Relaxed structures: Hf2ZrN2

In Hf2ZrN2, a fraction x of the Zr atoms was replaced by Ti. Every composition used one cell of 10 atoms with 2 of these sites, and the atoms and the lattice relaxed.

Hf2ZrN2 (C2/m), relaxed in r2SCAN (our DFT code):
{"group": "C2/m", "cell": {"a": 5.597, "b": 3.23, "c": 8.005, "beta": 103.46}, "sites": [["Hf", "4i", 0.2205, 0, 0.6629], ["N", "4i", 0.1099, 0.5, 0.8292], ["Zr", "2a", 0, 0, 0]]}

Hf2ZrN2 (C2/m), relaxed in PBEsol (our DFT code):
{"group": "C2/m", "cell": {"a": 5.57, "b": 3.214, "c": 7.934, "beta": 103.55}, "sites": [["Hf", "4i", 0.2209, 0, 0.6652], ["N", "4i", 0.109, 0.5, 0.8267], ["Zr", "2a", 0, 0, 0]]}

Hf2ZrN2 (C2/m), relaxed in vdW-DF2 (VASP):
{"group": "C2/m", "cell": {"a": 5.703, "b": 3.291, "c": 8.176, "beta": 103.4}, "sites": [["Hf", "4i", 0.2197, 0, 0.6603], ["N", "4i", 0.1101, 0.5, 0.8296], ["Zr", "2a", 0, 0, 0]]}

Hf2ZrN2 (C2/m), relaxed in r2SCAN+D3(BJ)-ATM (our DFT code):
{"group": "C2/m", "cell": {"a": 5.585, "b": 3.223, "c": 7.988, "beta": 103.46}, "sites": [["Hf", "4i", 0.2204, 0, 0.6627], ["N", "4i", 0.1099, 0.5, 0.8291], ["Zr", "2a", 0, 0, 0]]}

Hf2ZrN2 (C2/m), relaxed in HSE06 (our DFT code):
{"group": "C2/m", "cell": {"a": 5.588, "b": 3.224, "c": 7.999, "beta": 103.43}, "sites": [["Hf", "4i", 0.2207, 0, 0.6634], ["N", "4i", 0.1107, 0.5, 0.8312], ["Zr", "2a", 0, 0, 0]]}

Hf2ZrN2 (C2/m), relaxed in HSE12+SOC (our DFT code):
{"group": "C2/m", "cell": {"a": 5.58, "b": 3.219, "c": 7.993, "beta": 103.4}, "sites": [["Hf", "4i", 0.2207, 0, 0.6629], ["N", "4i", 0.111, 0.5, 0.8319], ["Zr", "2a", 0, 0, 0]]}

Hf2ZrN2 (C2/m), relaxed in rev-vdW-DF2 (CP2K):
{"group": "C2/m", "cell": {"a": 5.602, "b": 3.234, "c": 8.005, "beta": 103.49}, "sites": [["Hf", "4i", 0.2213, 0, 0.6651], ["N", "4i", 0.1082, 0.5, 0.8243], ["Zr", "2a", 0, 0, 0]]}

Hf4ZrTiN4 (P2/m), relaxed in PBEsol (our DFT code):
{"group": "P2/m", "cell": {"a": 5.505, "b": 3.177, "c": 7.826, "beta": 103.6}, "sites": [["Hf", "2m", 0.2198, 0, 0.6685], ["Hf", "2n", 0.2768, 0.5, 0.3321], ["N", "2m", 0.3813, 0, 0.1687], ["N", "2n", 0.1038, 0.5, 0.8355], ["Ti", "1a", 0, 0, 0], ["Zr", "1e", 0.5, 0.5, 0]]}

Hf4ZrTiN4 (P2/m), relaxed in vdW-DF2 (VASP):
{"group": "P2/m", "cell": {"a": 5.635, "b": 3.254, "c": 8.069, "beta": 103.47}, "sites": [["Hf", "2m", 0.2181, 0, 0.663], ["Hf", "2n", 0.2774, 0.5, 0.3353], ["N", "2m", 0.3816, 0, 0.1669], ["N", "2n", 0.1053, 0.5, 0.8362], ["Ti", "1a", 0, 0, 0], ["Zr", "1e", 0.5, 0.5, 0]]}

Hf4ZrTiN4 (P2/m), relaxed in r2SCAN+D3(BJ)-ATM (our DFT code):
{"group": "P2/m", "cell": {"a": 5.516, "b": 3.184, "c": 7.88, "beta": 103.53}, "sites": [["Hf", "2m", 0.2192, 0, 0.6656], ["Hf", "2n", 0.2773, 0.5, 0.3341], ["N", "2m", 0.3803, 0, 0.1666], ["N", "2n", 0.1044, 0.5, 0.8371], ["Ti", "1a", 0, 0, 0], ["Zr", "1e", 0.5, 0.5, 0]]}

Hf4ZrTiN4 (P2/m), relaxed in HSE06 (our DFT code):
{"group": "P2/m", "cell": {"a": 5.519, "b": 3.185, "c": 7.891, "beta": 103.52}, "sites": [["Hf", "2m", 0.2194, 0, 0.6662], ["Hf", "2n", 0.277, 0.5, 0.3333], ["N", "2m", 0.3791, 0, 0.1647], ["N", "2n", 0.1047, 0.5, 0.8392], ["Ti", "1a", 0, 0, 0], ["Zr", "1e", 0.5, 0.5, 0]]}

Hf4ZrTiN4 (P2/m), relaxed in HSE12+SOC (our DFT code):
{"group": "P2/m", "cell": {"a": 5.508, "b": 3.179, "c": 7.886, "beta": 103.48}, "sites": [["Hf", "2m", 0.2195, 0, 0.6658], ["Hf", "2n", 0.2772, 0.5, 0.3339], ["N", "2m", 0.3782, 0, 0.1639], ["N", "2n", 0.1047, 0.5, 0.8401], ["Ti", "1a", 0, 0, 0], ["Zr", "1e", 0.5, 0.5, 0]]}

Hf4ZrTiN4 (P2/m), relaxed in rev-vdW-DF2 (CP2K):
{"group": "P2/m", "cell": {"a": 5.538, "b": 3.197, "c": 7.887, "beta": 103.53}, "sites": [["Hf", "2m", 0.2205, 0, 0.6682], ["Hf", "2n", 0.276, 0.5, 0.3316], ["N", "2m", 0.3819, 0, 0.1707], ["N", "2n", 0.1033, 0.5, 0.8336], ["Ti", "1a", 0, 0, 0], ["Zr", "1e", 0.5, 0.5, 0]]}

Hf2TiN2 (C2/m), relaxed in r2SCAN (our DFT code):
{"group": "C2/m", "cell": {"a": 5.459, "b": 3.15, "c": 7.766, "beta": 103.58}, "sites": [["Hf", "4i", 0.2227, 0, 0.6704], ["N", "4i", 0.1137, 0.5, 0.8414], ["Ti", "2a", 0, 0, 0]]}

Hf2TiN2 (C2/m), relaxed in PBEsol (our DFT code):
{"group": "C2/m", "cell": {"a": 5.442, "b": 3.14, "c": 7.685, "beta": 103.69}, "sites": [["Hf", "4i", 0.2238, 0, 0.6729], ["N", "4i", 0.1132, 0.5, 0.8401], ["Ti", "2a", 0, 0, 0]]}

Hf2TiN2 (C2/m), relaxed in vdW-DF2 (VASP):
{"group": "C2/m", "cell": {"a": 5.569, "b": 3.214, "c": 7.93, "beta": 103.53}, "sites": [["Hf", "4i", 0.2223, 0, 0.6685], ["N", "4i", 0.1134, 0.5, 0.8402], ["Ti", "2a", 0, 0, 0]]}

Hf2TiN2 (C2/m), relaxed in r2SCAN+D3(BJ)-ATM (our DFT code):
{"group": "C2/m", "cell": {"a": 5.445, "b": 3.142, "c": 7.75, "beta": 103.55}, "sites": [["Hf", "4i", 0.2227, 0, 0.6699], ["N", "4i", 0.1139, 0.5, 0.8416], ["Ti", "2a", 0, 0, 0]]}

Hf2TiN2 (C2/m), relaxed in HSE06 (our DFT code):
{"group": "C2/m", "cell": {"a": 5.445, "b": 3.142, "c": 7.764, "beta": 103.54}, "sites": [["Hf", "4i", 0.2226, 0, 0.6704], ["N", "4i", 0.1146, 0.5, 0.8437], ["Ti", "2a", 0, 0, 0]]}

Hf2TiN2 (C2/m), relaxed in HSE12+SOC (our DFT code):
{"group": "C2/m", "cell": {"a": 5.431, "b": 3.135, "c": 7.759, "beta": 103.48}, "sites": [["Hf", "4i", 0.2225, 0, 0.6698], ["N", "4i", 0.1149, 0.5, 0.8445], ["Ti", "2a", 0, 0, 0]]}

Hf2TiN2 (C2/m), relaxed in rev-vdW-DF2 (CP2K):
{"group": "C2/m", "cell": {"a": 5.476, "b": 3.16, "c": 7.734, "beta": 103.68}, "sites": [["Hf", "4i", 0.224, 0, 0.6732], ["N", "4i", 0.1128, 0.5, 0.8386], ["Ti", "2a", 0, 0, 0]]}
